Relaxed structures from a DFT study of B on N's site in ScAl7N8 (Cm)

They can include metastable forms and reference structures, such as a clean host or a free molecule. Learned potentials proposed many of the starting structures, and made any amorphous part.

A periodic cell (Al56BN63Sc8, charge +4), relaxed in r2SCAN:
128
Lattice="-10.0372 -6.3218 -0.0035 10.0372 -6.3218 0.0035 0.0141 -6.3218 10.9645" pbc="T T T"
N 1.987 -9.46 0.006
Al -5.75 -6.321 0.008
Al 5.058 -6.322 0.019
N 7.013 -6.322 0.018
N 1.987 -3.184 0.006
Al -2.442 -11.077 0.924
Al -2.318 -8.069 0.943
Al 2.585 -7.88 0.942
Al 7.595 -7.889 0.927
Al 2.584 -4.764 0.942
Al -2.317 -4.575 0.94
N -0.552 -10.977 0.969
Al 2.478 -10.988 0.992
Al -7.559 -7.978 0.988
N -0.514 -7.993 0.985
N -5.667 -7.841 1.013
N 4.461 -7.818 0.978
N -5.667 -4.802 1.014
N 4.461 -4.825 0.978
N -0.512 -4.652 0.984
N -0.552 -1.666 0.968
B -3.16 -6.319 1.906
N -3.069 -11.061 2.736
Al 0.008 -11.039 2.749
Al 5.054 -7.881 2.735
N 6.968 -7.906 2.739
N -3.117 -7.608 2.659
N -3.115 -5.03 2.661
Al 5.053 -4.763 2.735
Al 0.007 -1.605 2.749
Al 4.892 -11.093 2.77
N 1.913 -11.031 2.786
N -8.124 -7.934 2.782
Al -5.144 -7.872 2.765
Al 0.095 -7.915 2.758
N 1.976 -7.916 2.759
Al 0.095 -4.729 2.758
N 1.977 -4.728 2.759
N -0.669 -9.443 3.522
N 4.421 -6.322 3.536
N -0.669 -3.202 3.52
N -5.706 -6.322 3.571
Al 2.545 -6.322 3.647
Al -2.44 -12.645 3.653
N -0.529 -12.644 3.661
Al 2.443 -12.644 3.675
Al -2.503 -9.562 3.693
Al -7.447 -9.495 3.673
N -5.508 -9.475 3.659
Al 2.59 -9.471 3.677
N 4.529 -9.491 3.663
Al 7.532 -9.411 3.692
N -0.452 -6.322 3.698
Al -2.276 -6.322 3.917
N -2.952 -12.644 5.473
Al 0.026 -12.644 5.52
N 1.968 -12.644 5.517
Sc 4.995 -12.644 5.509
N -7.959 -9.479 5.477
Al -4.997 -9.469 5.524
Sc 0.013 -9.479 5.476
N 2.078 -9.486 5.481
Al 5.041 -9.496 5.527
N 6.999 -9.521 5.484
N -3.038 -9.446 5.483
N 2.041 -6.322 5.507
Sc 5.001 -6.322 5.481
Sc 0.013 -3.164 5.474
N -2.957 -6.322 5.573
Al 0.121 -6.322 5.562
Al -2.471 -14.239 6.372
Al 2.556 -14.234 6.435
Al -2.471 -11.05 6.374
Al 2.556 -11.054 6.435
Al -7.461 -11.034 6.419
Al 2.576 -7.931 6.423
N -0.596 -14.14 6.471
N -0.596 -11.147 6.472
Al 7.593 -11.072 6.48
N -5.582 -10.962 6.468
N 4.439 -10.974 6.485
N -5.599 -7.991 6.482
N 4.456 -8.003 6.471
Al -2.444 -7.893 6.477
N -0.564 -7.812 6.47
N -0.564 -4.832 6.469
N -3.083 -14.255 8.21
Al 0.066 -14.23 8.217
N 1.953 -14.205 8.243
Al -9.999 -11.072 8.226
N -8.098 -11.057 8.219
Al 0.066 -11.058 8.218
N 1.953 -11.083 8.243
Al -5 -11.037 8.227
N -3.083 -11.032 8.211
Al 5.064 -11.048 8.241
Al -4.973 -7.917 8.238
Al 0.038 -7.893 8.23
N 1.94 -7.908 8.223
Al 5.038 -7.928 8.23
N 6.978 -11.043 8.264
N -3.06 -7.922 8.261
Al -2.398 -12.644 8.728
Al -7.501 -12.643 9.02
N -0.617 -12.644 9.029
N -5.629 -9.483 9.035
N 4.409 -9.482 9.037
N -0.589 -6.322 9.046
Al -2.41 -15.811 9.125
N -0.507 -15.797 9.143
Al 2.528 -15.795 9.115
N -5.565 -12.643 9.115
Al 2.62 -12.644 9.129
N 4.526 -12.644 9.145
Al 7.554 -12.644 9.138
Al -2.41 -9.476 9.125
N -0.507 -9.49 9.143
Al 2.529 -9.493 9.114
Sc -9.947 -12.644 10.947
Sc 0.086 -12.644 10.942
Sc -5.008 -15.796 10.955
N -2.92 -15.799 10.955
Al 0.083 -15.815 10.963
N -7.792 -12.643 10.951
N 2.119 -12.644 10.96
Sc -5.008 -9.491 10.956
N -2.92 -9.488 10.955
Al 0.083 -9.473 10.963

A periodic cell (Al28BN31Sc4, charge +4), relaxed in r2SCAN:
64
Lattice="-5.0116 6.3218 5.4805 5.0116 6.3218 -5.4805 -5.0257 6.3218 -5.484" pbc="T T T"
Al 0.101 11.115 -8.107
N -0.731 9.56 -7.519
Al -2.589 9.442 -7.307
Al -2.408 12.724 -7.298
N -0.522 12.677 -7.31
Al -4.88 15.695 -5.603
Al -0.752 6.423 -5.518
N 2.052 9.416 -5.503
Al -5.043 9.511 -5.453
N -3.108 9.51 -5.503
Sc -0.028 9.502 -5.539
Sc -5.037 12.654 -5.464
N -2.956 12.653 -5.512
N -2.975 15.782 -5.52
Al -2.478 11.083 -4.592
Al -2.427 14.218 -4.6
N -0.683 7.921 -4.491
Al 2.557 7.941 -4.458
N -5.608 7.984 -4.498
Al -2.542 8.015 -4.477
N -5.638 10.977 -4.501
N -0.601 11.167 -4.533
N -5.636 14.376 -4.534
N -5.176 17.299 -4.539
B 1.385 5.529 -4.213
N 1.956 4.867 -2.909
Al 0.008 7.913 -2.761
N -3.094 11.048 -2.76
Al -5.001 11.066 -2.753
Al 0.02 11.063 -2.784
Al -5.018 14.287 -2.781
N -3.1 14.264 -2.779
N -3.015 4.73 -2.682
N -3.104 7.939 -2.707
N 1.92 7.914 -2.706
Al -4.99 7.953 -2.712
Al -0.091 4.779 -2.633
Al -2.465 12.651 -2.138
Al -7.498 12.637 -1.977
N -0.642 12.664 -1.974
N -0.627 6.364 -1.921
Al -7.49 9.516 -1.88
N -5.618 9.521 -1.915
N -0.523 9.501 -1.86
N -5.588 12.692 -1.89
Al -2.429 3.131 -1.824
N -0.52 3.161 -1.842
Al -2.501 6.363 -1.83
Al -2.425 9.498 -1.843
Sc 0.064 0.111 -0.093
Al -4.98 6.346 0.017
N -3.045 6.288 -0.004
N -2.878 9.46 -0.006
Sc -4.968 9.582 0.003
N -7.78 12.626 -0.005
Al -2.485 4.701 0.913
Al -2.49 7.839 0.899
N -5.568 7.872 0.94
Al -8.091 11.011 0.951
N -4.981 11.454 0.998
Al -1.923 10.551 1.108
N -3.099 4.749 2.721
Al -4.993 7.916 2.691
N -3.106 7.901 2.717

A periodic cell (Al56BN63Sc8, charge +4), relaxed in r2SCAN:
128
Lattice="-10.0372 -6.3218 -0.0035 10.0372 -6.3218 0.0035 0.0141 -6.3218 10.9645" pbc="T T T"
Sc -4.981 -9.469 0.011
N 2.009 -9.477 0.01
Sc 5.036 -9.463 0.012
N 7.031 -6.36 0.008
N -7.749 -6.342 0.022
N 2.111 -6.315 0.005
Al 5.072 -6.33 0.027
N -2.912 -3.178 0.008
Al 0.033 -3.176 0.01
N 2.026 -3.174 0.035
Al -2.435 -11.136 0.929
Al -2.195 -8.202 0.909
Al 7.616 -7.904 0.949
N -0.54 -10.99 0.965
Al 2.505 -10.962 1.044
Al -7.722 -7.951 1.008
N -0.437 -8.016 0.966
Al 2.584 -7.881 0.958
N 4.459 -7.806 0.996
Al 2.599 -4.775 0.964
N 4.478 -4.808 0.979
N -0.573 -4.671 0.992
N -0.488 -1.657 0.981
N -5.285 -7.647 1.101
N -5.657 -4.761 1.052
Al -2.398 -4.567 1.09
B -3.908 -7.222 1.331
N -3.223 -7.798 2.605
N -3.073 -11.084 2.733
Al 5.056 -4.791 2.75
Al 0.018 -14.236 2.789
Al 5.022 -11.053 2.804
Al 0.001 -11.036 2.758
N 1.903 -11.023 2.808
N -8.067 -7.92 2.812
Al 0.086 -7.915 2.767
N 1.965 -7.921 2.766
Al 5.072 -7.886 2.752
N 6.993 -7.892 2.752
N -3.1 -4.747 2.787
Al 0.062 -4.736 2.766
N 1.954 -4.743 2.758
Al -5.188 -7.916 2.985
N -0.696 -9.446 3.502
N 4.409 -6.331 3.546
N -0.621 -3.174 3.542
N -5.688 -6.285 3.615
N -0.524 -6.335 3.645
Al -2.434 -12.652 3.665
N -0.517 -12.636 3.676
Al 2.464 -12.603 3.71
Al -7.492 -9.535 3.708
N -5.571 -9.543 3.706
Al -2.546 -9.538 3.654
Al 2.596 -9.463 3.696
N 4.506 -9.466 3.691
Al 7.531 -9.459 3.679
Al -2.413 -6.272 3.681
Al 2.533 -6.334 3.655
N -2.955 -12.649 5.482
Al 0.027 -12.642 5.536
N 1.97 -12.639 5.539
N -7.985 -9.487 5.508
N -3.058 -9.475 5.471
Sc -0.01 -9.491 5.456
N 2.056 -9.489 5.494
Al 5.052 -9.481 5.535
N 7.009 -9.501 5.506
Sc 10.022 -9.489 5.502
N -2.956 -6.344 5.458
Al 0.05 -6.338 5.511
N 1.997 -6.331 5.501
Sc 5.004 -6.333 5.49
Sc 5.009 -12.624 5.551
Al -5.007 -9.5 5.559
Al -2.466 -14.238 6.387
Al 2.551 -14.237 6.447
Al -7.489 -11.057 6.425
Al -2.471 -11.062 6.383
Al 7.58 -11.1 6.422
Al -2.459 -7.895 6.421
Al 2.554 -7.932 6.42
N -0.592 -14.13 6.49
N -0.596 -11.146 6.482
N -5.606 -10.987 6.488
Al 2.551 -11.044 6.451
N 4.433 -10.951 6.51
N -5.602 -8.001 6.485
N 4.437 -7.999 6.493
N -0.578 -7.83 6.459
N -0.58 -4.856 6.459
N -3.079 -14.27 8.229
Al 0.071 -14.232 8.227
N -8.103 -11.076 8.238
N -3.082 -11.052 8.225
Al 0.066 -11.068 8.223
N 6.982 -11.076 8.23
Al -4.993 -11.043 8.232
Al -4.966 -7.928 8.24
N -3.054 -7.941 8.233
Al 0.029 -7.91 8.215
N 1.936 -7.921 8.236
Al 5.05 -7.936 8.236
Al 0.031 -4.771 8.209
N 1.961 -14.211 8.261
N 1.957 -11.084 8.266
Al 5.075 -11.053 8.252
Al -2.407 -12.662 8.787
Al -7.492 -12.662 9.01
N -0.613 -12.652 9.041
N -5.616 -9.493 9.047
N -0.589 -6.338 9.037
Al -2.4 -15.851 9.096
N -0.497 -15.817 9.134
Al 2.542 -15.806 9.119
Al 7.553 -12.668 9.117
N -5.568 -12.65 9.118
Al 2.63 -12.65 9.14
Al -2.41 -9.491 9.133
Al 2.54 -9.498 9.122
N 4.427 -9.484 9.08
N 4.535 -12.65 9.154
N -0.501 -9.5 9.152
N -2.895 -15.9 10.926
Al 0.124 -15.843 10.942
Sc -9.943 -12.632 10.926
Sc 0.085 -12.634 10.949
Al -5.728 -12.545 10.948

A periodic cell (Al28BN31Sc4, charge +4), relaxed in r2SCAN:
64
Lattice="-5.0116 6.3218 5.4805 5.0116 6.3218 -5.4805 -5.0257 6.3218 -5.484" pbc="T T T"
Al -0.05 11.122 -8.246
N -0.685 9.537 -7.494
Al -2.56 9.466 -7.313
Al -2.484 12.643 -7.269
N -0.574 12.643 -7.273
Al -2.56 15.821 -7.313
N -3.094 9.43 -5.462
N 2.021 9.501 -5.495
Sc -0.037 9.567 -5.534
N -3.041 12.643 -5.472
N -3.094 15.856 -5.462
Al -2.532 11.076 -4.56
Al -2.532 14.21 -4.56
N -0.464 7.879 -4.495
Al -2.346 8.001 -4.47
Al 2.433 8.053 -4.452
N -5.661 10.891 -4.509
N -5.661 14.394 -4.509
N -0.648 11.183 -4.43
N -3.144 4.747 -2.779
Al -5.062 7.843 -2.765
N -3.144 7.895 -2.778
Al -4.994 10.977 -2.779
Al -4.994 14.309 -2.779
Al 0.03 4.765 -2.701
N 1.92 4.755 -2.692
Al 0.03 7.877 -2.701
N 1.92 7.888 -2.691
N -3.107 11.01 -2.74
Al -0.06 11.049 -2.683
N -3.108 14.276 -2.74
N -5.696 9.428 -2.013
Al -7.334 12.643 -1.984
Al -2.658 12.643 -2.017
Al -2.553 6.321 -1.851
N -0.67 6.321 -1.948
N -5.436 12.643 -1.913
Al -2.484 3.186 -1.837
N -0.58 3.18 -1.83
Al -2.485 9.456 -1.837
N -0.58 9.462 -1.83
N -0.808 12.643 -1.559
Sc -5.048 9.397 -0.053
Sc -9.387 12.642 -0.075
Al -0.041 3.118 -0.027
N -3.06 6.321 0.015
Sc -0.095 6.321 0.015
N -2.99 9.464 -0.014
Al -0.042 9.523 -0.027
N -7.454 12.643 -0.017
Al -5.548 12.643 -0.005
B -1.442 12.644 -0.002
Al -5.017 6.321 0.06
N -0.727 1.335 0.782
N -0.726 11.306 0.783
Al -2.517 4.739 0.946
Al -2.517 7.904 0.946
Al -2.578 10.911 1.028
Al -7.357 10.963 1.011
N -5.476 11.084 0.986
N -5.659 7.781 1.05
N -3.146 4.79 2.796
Al -5.071 7.915 2.798
N -3.146 7.853 2.796

A periodic cell (Al56BN63Sc8, charge +3, atomic moments summing to 0.5 μB), relaxed in r2SCAN:
128
Lattice="-10.0372 -6.3218 -0.0035 10.0372 -6.3218 0.0035 0.0141 -6.3218 10.9645" pbc="T T T"
N -2.929 -9.56 0.028
Al 0.044 -9.475 0.015
Sc -4.995 -9.385 0.031
Sc 0.054 -6.366 0.018
N 7.084 -6.35 0.018
N -7.82 -6.335 -0.004
N 2.107 -6.314 0
Al 5.089 -6.306 0.02
N -2.863 -3.146 0.01
B -3.632 -6.697 0.355
N -4.77 -7.391 0.831
Al 2.591 -7.874 0.949
Al 2.606 -4.765 0.945
Al -2.445 -11.108 0.971
N -0.548 -10.965 1.008
Al 2.447 -10.927 1.028
N -0.515 -8.024 1.033
Al -8.168 -7.948 0.951
Al 7.656 -7.901 0.95
N 4.476 -7.796 0.973
N 4.495 -4.781 0.959
N -5.734 -4.702 1.007
N -0.578 -4.692 0.983
Al -2.41 -4.619 1.031
N -0.328 -1.656 0.957
Al -2.315 -8.203 1.158
Al -4.946 -11.07 2.733
Al 5.081 -7.876 2.739
N 7.016 -7.9 2.739
N -3.095 -4.792 2.748
Al -5.014 -4.743 2.732
N 1.974 -4.716 2.74
Al -0.004 -14.241 2.839
N -3.039 -11.09 2.777
Al 0.028 -11.053 2.793
N 1.922 -11.04 2.803
N -8.114 -7.912 2.78
Al 0.093 -7.931 2.8
N 1.987 -7.915 2.762
Al -4.834 -7.83 2.796
Al 0.073 -4.735 2.758
N -2.973 -7.946 2.887
N -5.641 -6.33 3.49
N 4.429 -6.305 3.528
N -0.642 -3.186 3.531
Al 2.517 -12.64 3.647
Al -7.423 -9.474 3.64
N -0.592 -9.494 3.582
N -5.506 -9.433 3.584
Al 2.543 -6.314 3.637
Al -2.437 -12.657 3.689
N -0.526 -12.65 3.694
Al -2.459 -9.539 3.735
Al 2.606 -9.47 3.685
N 4.527 -9.474 3.668
Al 7.517 -9.492 3.665
Al -2.379 -6.333 3.698
N -0.478 -6.317 3.666
N -2.962 -12.654 5.501
Al 0.05 -12.649 5.538
N 2.005 -12.64 5.497
Sc 5.011 -12.621 5.47
N -7.957 -9.462 5.451
Al -4.971 -9.459 5.493
N -3.029 -9.499 5.536
Sc 0.023 -9.499 5.514
N 2.088 -9.489 5.489
Al 5.06 -9.479 5.522
N 7.009 -9.483 5.507
Sc 10.041 -9.477 5.479
N -2.956 -6.315 5.486
Al 0.062 -6.318 5.512
N 2.016 -6.316 5.494
Sc 5.003 -6.317 5.483
Al -2.468 -14.22 6.427
Al 2.568 -14.229 6.424
Al -2.467 -11.086 6.43
Al 2.573 -11.052 6.434
Al 7.573 -11.076 6.43
Al -7.48 -11.022 6.391
N -5.602 -10.94 6.437
Al -2.461 -7.883 6.423
Al 2.566 -7.925 6.405
N -0.582 -4.826 6.445
N -0.586 -14.136 6.491
N -0.587 -11.175 6.495
N 4.453 -10.961 6.492
N -5.583 -7.976 6.457
N 4.443 -7.997 6.479
N -0.581 -7.805 6.451
Al 0.042 -14.207 8.239
N 1.947 -14.192 8.239
Al 0.052 -11.099 8.232
N 1.955 -11.085 8.245
N -8.13 -11.037 8.203
Al -5.018 -11.012 8.197
N -3.106 -11.045 8.25
Al 5.073 -11.034 8.247
N 6.979 -11.039 8.248
Al -4.971 -7.906 8.218
N -3.061 -7.919 8.24
Al 0.017 -7.9 8.198
N 1.916 -7.924 8.211
Al 5.025 -7.907 8.233
Al 0.01 -4.724 8.19
N -3.102 -14.238 8.277
Al -7.553 -12.642 8.961
N -5.661 -12.607 9.044
Al -2.494 -12.632 8.988
N -5.642 -9.465 9.032
N -0.602 -6.313 8.991
Al 2.511 -15.782 9.114
N -0.65 -12.646 9.077
Al 2.624 -12.641 9.137
Al 7.542 -12.642 9.104
Al -2.424 -9.479 9.116
N -0.52 -9.498 9.114
Al 2.53 -9.496 9.108
N 4.42 -9.465 9.085
Al -2.426 -15.817 9.157
N -0.522 -15.796 9.154
N 4.538 -12.635 9.151
Sc 0.011 -18.869 10.885
Al -5.82 -12.491 10.892
Al 0.008 -9.567 10.919
Sc -4.959 -9.457 10.945
N 1.966 -15.762 10.964
N 1.996 -9.52 10.96

A periodic cell (Al28BN31Sc4, charge +3, atomic moments summing to 0.5 μB), relaxed in r2SCAN:
64
Lattice="-5.0116 6.3218 5.4805 5.0116 6.3218 -5.4805 -5.0257 6.3218 -5.484" pbc="T T T"
Al 0.093 11.046 -8.228
N -0.637 9.513 -7.464
Al -2.482 9.443 -7.327
N -0.438 12.645 -7.308
Al -2.275 12.645 -7.162
Al -4.936 9.527 -5.495
N -3.018 9.522 -5.525
Sc 0.027 9.496 -5.527
N 2.116 9.478 -5.517
Sc -5.002 12.646 -5.505
N -2.912 12.645 -5.459
Al -4.933 15.762 -5.496
N -3.016 15.767 -5.527
Al -0.277 6.325 -5.381
Al -2.51 7.932 -4.562
Al 2.735 8.039 -4.584
Al -2.422 11.058 -4.572
Al -2.421 14.231 -4.573
N -0.646 7.888 -4.514
N -5.484 8.008 -4.534
N -5.567 10.978 -4.508
N -0.546 11.154 -4.515
N -5.568 14.313 -4.508
N -5.482 17.28 -4.532
B 1.662 6.329 -3.667
N 1.935 4.997 -2.868
N 1.934 7.658 -2.86
Al -0.061 4.775 -2.768
Al -4.921 7.922 -2.751
Al -0.063 7.874 -2.768
N -3.046 11.03 -2.753
Al 0.083 11.058 -2.769
N -3.047 14.26 -2.754
N -3.039 4.714 -2.742
N -3.04 7.931 -2.74
Al -4.964 11.038 -2.749
Al -4.965 14.25 -2.749
Al -2.388 12.645 -2.162
N -5.647 9.455 -1.983
N -0.577 12.645 -1.974
Al -2.382 3.169 -1.857
N -0.462 3.174 -1.85
Al -2.508 6.323 -1.859
N -0.634 6.324 -1.949
Al -7.495 9.517 -1.855
Al -2.385 9.478 -1.854
Al -7.418 12.643 -1.869
N -0.464 9.474 -1.85
N -5.475 12.644 -1.802
Al -4.905 6.324 0.038
N -2.984 6.322 0.002
Sc -4.984 9.475 -0.046
N -2.894 9.49 -0.032
Sc -9.956 12.645 -0.048
N -7.888 12.645 -0.033
Al -2.411 4.745 0.917
Al -2.412 7.898 0.918
Al -2.273 10.927 0.899
Al -7.517 11.035 0.915
N -5.557 7.815 0.965
N -5.654 11.083 0.966
N -3.032 4.742 2.723
Al -4.93 7.911 2.711
N -3.033 7.903 2.725

A periodic cell (Al28BN31Sc4, charge +4), relaxed in HSE06:
64
Lattice="-5.0116 6.3218 5.4805 5.0116 6.3218 -5.4805 -5.0257 6.3218 -5.484" pbc="T T T"
Al 0.037 11.053 -8.161
N -0.647 9.498 -7.387
Al -2.519 9.5 -7.303
N -0.534 12.644 -7.276
Al -2.432 12.657 -7.275
Al -2.561 15.829 -7.288
Sc -4.902 6.335 -5.48
Al -4.988 9.516 -5.475
Sc 0.005 9.482 -5.471
N 2.079 9.519 -5.472
N -2.984 12.653 -5.451
Al -4.957 15.813 -5.456
N -3.059 9.505 -5.446
N -3.032 15.796 -5.447
Al -2.459 11.087 -4.626
N -0.61 7.839 -4.486
N -5.557 7.978 -4.505
Al -2.496 7.951 -4.523
N -5.59 10.99 -4.491
N -0.624 11.149 -4.465
Al -2.478 14.209 -4.528
N -5.655 14.377 -4.509
N -5.528 17.333 -4.485
Al 2.701 8.248 -4.34
Al 0.068 7.838 -2.758
N -3.088 4.717 -2.69
Al 0.021 4.774 -2.729
N 1.939 4.783 -2.715
Al -4.996 7.899 -2.698
N -3.099 7.865 -2.744
N 1.956 7.887 -2.712
Al -5.122 11.044 -2.715
Al 0.04 11.077 -2.737
Al -5.024 14.276 -2.731
N -3.101 14.259 -2.708
N -3.103 11.012 -2.418
Al -2.384 12.758 -1.951
N -0.619 6.326 -1.926
Al -2.289 9.276 -1.94
N -5.692 9.468 -1.939
Al -7.516 12.67 -1.936
N -5.601 12.662 -1.876
N -0.563 12.666 -1.904
Al -2.417 3.181 -1.813
N -0.514 3.178 -1.818
Al -2.499 6.291 -1.843
N -0.459 9.453 -1.833
B -3.109 11.013 -0.921
N -2.984 9.741 -0.183
Al -5.005 6.324 0.045
N -3.043 6.37 0.01
Sc -0.022 6.356 0.005
Sc -5.15 9.47 0.003
N -7.796 12.647 -0.024
Al -5.683 12.64 -0.005
Al -2.458 4.789 0.932
N -5.609 7.81 1.005
Al -2.465 7.889 0.962
Al -7.528 11.014 1.011
N -5.639 11.123 1.004
Al -2.321 11.024 1.1
N -3.081 4.758 2.734
Al -4.98 7.933 2.746
N -3.091 7.948 2.723

A periodic cell (Al28BN31Sc4, charge +3, net moment 1 μB), relaxed in HSE06:
64
Lattice="-5.0116 6.3218 5.4805 5.0116 6.3218 -5.4805 -5.0257 6.3218 -5.484" pbc="T T T"
Al 0.022 11.051 -8.072
N -0.631 9.454 -7.387
Al -2.41 12.642 -7.273
N -0.522 12.664 -7.285
Al -2.522 15.805 -7.33
Al -2.507 9.411 -7.243
Al -0.814 6.446 -5.556
Sc 0.012 9.488 -5.467
N 2.089 9.46 -5.509
N -2.977 12.654 -5.481
N -3.05 15.763 -5.502
N -3.109 9.491 -5.446
Al -2.49 11.088 -4.555
Al -2.453 14.206 -4.568
N -0.727 7.908 -4.483
N -5.582 7.987 -4.504
N -5.627 10.971 -4.503
N -0.61 11.172 -4.515
N -5.617 14.293 -4.512
N -5.297 17.284 -4.495
Al -2.578 8.008 -4.441
Al 2.622 8.065 -4.449
Al 0.008 7.875 -2.774
Al -0.019 11.066 -2.761
Al -5.001 14.247 -2.758
N -3.086 14.255 -2.756
N -3.085 4.722 -2.682
Al 0.215 4.811 -2.718
Al -4.998 7.929 -2.688
N -3.113 7.921 -2.669
N 1.932 7.865 -2.744
Al -5.022 11.047 -2.747
N -3.108 11.046 -2.711
N 2.095 4.695 -2.628
N -0.6 6.297 -1.991
Al -7.548 12.609 -1.993
Al -2.532 12.661 -1.984
Al -2.411 3.162 -1.853
N -0.499 3.218 -1.905
N -5.645 9.498 -1.89
N -0.531 9.469 -1.854
N -5.661 12.659 -1.922
N -0.668 12.667 -1.933
Al -2.489 6.317 -1.845
Al -2.432 9.483 -1.815
Sc 0.029 0.072 -0.063
Al 0.022 9.372 -0.058
Al 0.003 3.202 -0.008
Al -4.982 6.35 0.035
N -3.03 6.299 0.002
Sc -0.015 6.306 -0.018
N -2.869 9.448 0.024
Sc -4.947 9.573 0.006
N -7.824 12.596 0.008
B -3.589 12.188 0.283
N -4.731 11.555 0.799
Al -2.472 4.726 0.918
N -5.578 7.89 0.942
Al -2.466 7.853 0.937
Al -8.159 10.984 0.97
Al -2.176 10.77 1.146
N -3.129 4.71 2.718
Al -5.006 7.92 2.705
N -3.115 7.884 2.745

A periodic cell (Al28BN31Sc4, charge +2), relaxed in HSE06:
64
Lattice="-5.0116 6.3218 5.4805 5.0116 6.3218 -5.4805 -5.0257 6.3218 -5.484" pbc="T T T"
Al -0.008 11.048 -8.079
N -0.627 9.446 -7.381
Al -2.504 9.421 -7.258
Al -2.407 12.662 -7.278
N -0.518 12.673 -7.284
Al -0.758 6.428 -5.527
N -3.121 9.488 -5.463
Sc 0.028 9.477 -5.467
N 2.098 9.464 -5.498
N -2.969 12.649 -5.483
N -3.056 15.769 -5.482
B 1.55 6.06 -5.244
Al -2.483 11.079 -4.565
Al -2.449 14.199 -4.554
N -0.739 7.914 -4.471
N -5.602 7.995 -4.504
Al 2.55 7.961 -4.471
N -5.621 10.982 -4.501
N -0.598 11.167 -4.526
N -5.605 14.279 -4.504
N -5.313 17.278 -4.495
Al -2.586 8.005 -4.449
Al 0.236 4.851 -2.76
Al 0.018 7.885 -2.767
N -3.098 11.028 -2.75
Al -0.016 11.078 -2.763
N -3.102 4.716 -2.675
Al -5.009 7.941 -2.701
N -3.12 7.916 -2.673
N 1.933 7.901 -2.693
Al -5.008 11.051 -2.748
Al -4.989 14.238 -2.748
N -3.078 14.234 -2.744
N 2.118 4.709 -2.64
N -0.606 6.307 -1.991
Al -7.544 12.616 -1.974
N -0.496 3.24 -1.929
N -5.636 9.511 -1.884
N -0.533 9.479 -1.853
Al -2.547 12.619 -1.914
N -5.656 12.657 -1.908
N -0.655 12.671 -1.941
Al -2.413 3.153 -1.845
Al -2.496 6.313 -1.846
Al -7.526 9.491 -1.835
Al -2.436 9.483 -1.824
Sc -0.006 0.075 -0.055
Al -0.02 3.201 -0.011
N -3.027 6.292 0.005
Sc -0.007 6.303 -0.025
Al -4.979 6.359 0.036
N -2.857 9.417 0.017
Al 0.008 9.371 -0.049
Sc -4.925 9.604 0.004
N -7.821 12.598 0.014
N -4.619 11.567 0.775
Al -2.467 4.714 0.925
Al -2.458 7.846 0.941
N -5.574 7.905 0.935
Al -8.165 10.995 0.976
Al -2.242 10.828 1.076
N -3.123 4.719 2.728
Al -5.009 7.923 2.7
N -3.113 7.886 2.745

A periodic cell (Al28BN31Sc4, charge +1, net moment 3 μB), relaxed in HSE06:
64
Lattice="-5.0116 6.3218 5.4805 5.0116 6.3218 -5.4805 -5.0257 6.3218 -5.484" pbc="T T T"
Al 0.04 11.039 -8.183
N -0.631 9.472 -7.405
Al -2.516 9.455 -7.299
Al -2.438 12.642 -7.317
N -0.529 12.642 -7.311
Al -0.317 6.32 -5.458
B 1.959 6.32 -5.466
Al -4.983 9.504 -5.47
N -3.051 9.476 -5.474
Sc 0.003 9.461 -5.481
N 2.072 9.517 -5.481
Sc -5.012 12.642 -5.489
N -2.948 12.642 -5.497
Al -4.983 15.78 -5.47
N -3.051 15.808 -5.473
Al -2.462 11.06 -4.584
Al -2.463 14.224 -4.584
N -0.651 7.834 -4.475
Al -2.534 7.908 -4.515
N -5.552 8.015 -4.479
N -5.605 10.982 -4.504
N -0.583 11.138 -4.515
N -5.605 14.302 -4.503
N -5.552 17.269 -4.479
Al 2.641 8.113 -4.418
N -3.081 11.032 -2.773
Al 0.039 11.059 -2.758
N -3.081 14.252 -2.773
N -3.08 4.722 -2.7
N 1.939 4.727 -2.697
Al 0.02 4.759 -2.734
Al -4.972 7.923 -2.703
N -3.08 7.919 -2.7
Al 0.02 7.881 -2.734
N 1.939 7.913 -2.697
Al -4.998 11.043 -2.744
Al -4.998 14.241 -2.744
Al -2.437 12.642 -2.081
N -0.587 12.642 -1.972
N -0.615 6.32 -1.931
N -5.643 9.49 -1.925
Al -7.513 12.642 -1.855
Al -2.428 3.153 -1.828
N -0.52 3.156 -1.827
Al -2.502 6.32 -1.837
Al -7.528 9.507 -1.818
Al -2.428 9.487 -1.828
N -0.52 9.484 -1.827
N -5.591 12.642 -1.849
Al -4.99 6.32 0.02
N -3.039 6.32 0.009
N -2.94 9.445 0
Sc -5.009 9.502 0
N -7.98 12.642 -0.003
Sc -0.049 12.642 -0.005
Al -2.458 4.762 0.937
Al -2.458 7.878 0.937
N -5.594 7.824 0.965
Al -7.546 11.055 0.965
N -5.663 11.128 1.005
Al -2.37 10.849 1.063
N -3.074 4.748 2.743
Al -4.972 7.903 2.723
N -3.074 7.892 2.742
